Relaxed surfaces of LuCsO2 (P63/mmc)

Miller indices refer to the conventional cell with roughly a = 3.4 Å, c = 13.5 Å. A slab's termination, or an adsorbate's site, needn't be the most stable one. Unless it was free, the lattice is the bulk crystal's, which may come from another functional.

A (0001) slab (4 Cs, 4 Lu and 8 O atoms), relaxed in r2SCAN+rVV10:
16
Lattice="3.4469 0 0 0 5.9701 0 0 0 29.896" pbc="T T F"
Cs 1.723 0.855 8.47
O 0 1.934 10.417
O 1.723 5.055 10.523
Lu 1.723 3.025 11.491
Lu 0 0.004 11.632
O 0 3.958 12.633
O 1.723 1.053 12.695
Cs 0 2.025 14.89
Cs 1.723 5.01 15.006
O 0 4.039 17.201
O 1.723 0.973 17.263
Lu 1.723 2.989 18.264
Lu 0 0.04 18.405
O 0 2.07 19.373
O 1.723 4.919 19.479
Cs 0 3.84 21.426

A (0001) slab (8 Cs, 8 Lu and 16 O atoms), relaxed in r2SCAN+rVV10 with the first 18 atoms held:
32
Lattice="3.4469 0 0 0 5.9701 0 0 0 43.4121" pbc="T T F"
Cs 0 1.99 14.948
Cs 1.723 4.975 14.948
O 1.723 0.995 17.224
O 0 3.98 17.224
Lu 0 0 18.327
Lu 1.723 2.985 18.327
O 0 1.99 19.43
O 1.723 4.975 19.43
Cs 1.723 0.995 21.706
Cs 0 3.98 21.706
O 0 1.99 23.982
O 1.723 4.975 23.982
Lu 0 0 25.085
Lu 1.723 2.985 25.085
O 1.723 0.995 26.188
O 0 3.98 26.188
Cs 0 1.99 28.464
Cs 1.723 4.975 28.464
Cs 1.723 0.838 8.478
O 0 1.925 10.425
O 1.723 5.039 10.527
Lu 1.723 3.011 11.503
Lu 0 5.964 11.632
O 0 3.951 12.643
O 1.723 1.034 12.7
O 0 4.019 30.712
O 1.723 0.966 30.769
Lu 1.723 2.979 31.78
Lu 0 0.026 31.909
O 0 2.054 32.885
O 1.723 4.91 32.987
Cs 0 3.823 34.934
